Relaxed structures from a DFT study of HfH adsorbed on Hf/N-terminated HfN(100)

They can include metastable forms and reference structures, such as a clean host or a free molecule. Learned potentials proposed many of the starting structures, and made any amorphous part.

A slab (HHf41N40, net moment 0.8 μB), relaxed in rev-vdW-DF2 with the first 40 atoms held:
82
Lattice="10.1277 0 0 0 10.1277 0 0 0 25" pbc="T T F"
N 0.01 0 6
Hf 5.074 0 6
N 3.048 1.013 6
Hf 8.112 1.013 6
Hf 1.023 2.026 6
N 6.087 2.026 6
Hf 4.061 3.038 6
N 9.125 3.038 6
N 2.035 4.051 6
Hf 7.099 4.051 6
Hf 0.01 5.064 6
N 5.074 5.064 6
Hf 3.048 6.077 6
N 8.112 6.077 6
N 1.023 7.089 6
Hf 6.087 7.089 6
N 4.061 8.102 6
Hf 9.125 8.102 6
Hf 2.035 9.115 6
N 7.099 9.115 6
Hf 0.01 0 8.265
N 5.074 0 8.265
Hf 3.048 1.013 8.265
N 8.112 1.013 8.265
N 1.023 2.026 8.265
Hf 6.087 2.026 8.265
N 4.061 3.038 8.265
Hf 9.125 3.038 8.265
Hf 2.035 4.051 8.265
N 7.099 4.051 8.265
N 0.01 5.064 8.265
Hf 5.074 5.064 8.265
N 3.048 6.077 8.265
Hf 8.112 6.077 8.265
Hf 1.023 7.089 8.265
N 6.087 7.089 8.265
Hf 4.061 8.102 8.265
N 9.125 8.102 8.265
N 2.035 9.115 8.265
Hf 7.099 9.115 8.265
Hf 8.105 0.998 10.524
Hf 1.022 2.028 10.522
Hf 4.068 3.055 10.523
Hf 7.091 4.075 10.524
Hf 10.126 5.073 10.524
Hf 3.075 6.081 10.524
Hf 9.104 8.099 10.52
Hf 2.05 9.109 10.522
Hf 5.081 10.108 10.519
N 3.053 1.018 10.554
N 6.087 2.026 10.563
N 9.118 3.038 10.556
N 2.034 4.057 10.555
N 5.077 5.065 10.554
N 8.111 6.08 10.571
N 1.026 7.091 10.562
Hf 6.088 7.092 10.623
N 4.063 8.1 10.571
N 7.096 9.111 10.572
N 0.013 10.124 10.558
Hf 0.021 0.01 12.707
Hf 3.041 1.03 12.699
Hf 6.09 2.026 12.707
Hf 9.132 3.028 12.704
Hf 2.024 4.048 12.703
Hf 1.027 7.093 12.706
N 5.055 0.046 12.785
N 1.024 2.029 12.847
N 4.056 3.029 12.842
N 7.118 4.016 12.791
Hf 5.051 5.026 12.822
N 3.011 6.07 12.792
Hf 8.159 6.062 12.811
N 6.083 7.082 12.797
Hf 4.026 8.138 12.811
N 9.171 8.116 12.786
Hf 7.122 9.154 12.813
N 8.119 1.028 12.85
N 0.02 5.065 12.857
N 2.03 9.123 12.857
H 5.228 5.368 14.791
Hf 6.107 7.135 14.863

A slab (HHf41N40, net moment 1.5 μB), relaxed in rev-vdW-DF2 with the first 40 atoms held:
82
Lattice="10.1277 0 0 0 10.1277 0 0 0 25" pbc="T T F"
N 0.01 0 6
Hf 5.074 0 6
N 3.048 1.013 6
Hf 8.112 1.013 6
Hf 1.023 2.026 6
N 6.087 2.026 6
Hf 4.061 3.038 6
N 9.125 3.038 6
N 2.035 4.051 6
Hf 7.099 4.051 6
Hf 0.01 5.064 6
N 5.074 5.064 6
Hf 3.048 6.077 6
N 8.112 6.077 6
N 1.023 7.089 6
Hf 6.087 7.089 6
N 4.061 8.102 6
Hf 9.125 8.102 6
Hf 2.035 9.115 6
N 7.099 9.115 6
Hf 0.01 0 8.265
N 5.074 0 8.265
Hf 3.048 1.013 8.265
N 8.112 1.013 8.265
N 1.023 2.026 8.265
Hf 6.087 2.026 8.265
N 4.061 3.038 8.265
Hf 9.125 3.038 8.265
Hf 2.035 4.051 8.265
N 7.099 4.051 8.265
N 0.01 5.064 8.265
Hf 5.074 5.064 8.265
N 3.048 6.077 8.265
Hf 8.112 6.077 8.265
Hf 1.023 7.089 8.265
N 6.087 7.089 8.265
Hf 4.061 8.102 8.265
N 9.125 8.102 8.265
N 2.035 9.115 8.265
Hf 7.099 9.115 8.265
Hf 8.112 1.013 10.529
Hf 1.024 2.037 10.522
Hf 4.057 3.057 10.519
Hf 7.088 4.052 10.522
Hf 0.029 5.068 10.519
Hf 6.068 7.085 10.519
Hf 9.136 8.101 10.522
Hf 2.04 9.096 10.519
Hf 5.072 10.117 10.522
N 0.017 0.002 10.555
N 3.048 1.013 10.561
N 6.08 2.024 10.555
N 9.123 3.045 10.555
N 2.039 4.053 10.573
N 5.072 5.067 10.573
Hf 3.048 6.077 10.609
N 8.112 6.077 10.561
N 1.024 7.086 10.573
N 4.058 8.101 10.573
N 7.101 9.108 10.555
Hf 0.002 0.01 12.705
Hf 3.048 1.013 12.706
Hf 6.095 2.016 12.705
Hf 9.115 3.03 12.705
Hf 8.112 6.077 12.706
Hf 7.109 9.123 12.705
N 4.075 2.999 12.791
Hf 2.018 4.023 12.801
Hf 5.102 5.046 12.801
N 10.099 5.05 12.791
N 3.048 6.077 12.782
Hf 0.994 7.107 12.801
N 6.126 7.103 12.791
Hf 4.079 8.131 12.801
N 2.022 9.154 12.791
N 5.076 0.006 12.854
N 8.112 1.013 12.855
N 1.021 2.019 12.854
N 7.106 4.049 12.854
N 9.119 8.104 12.854
Hf 3.049 6.077 14.956
H 3.059 6.078 16.88
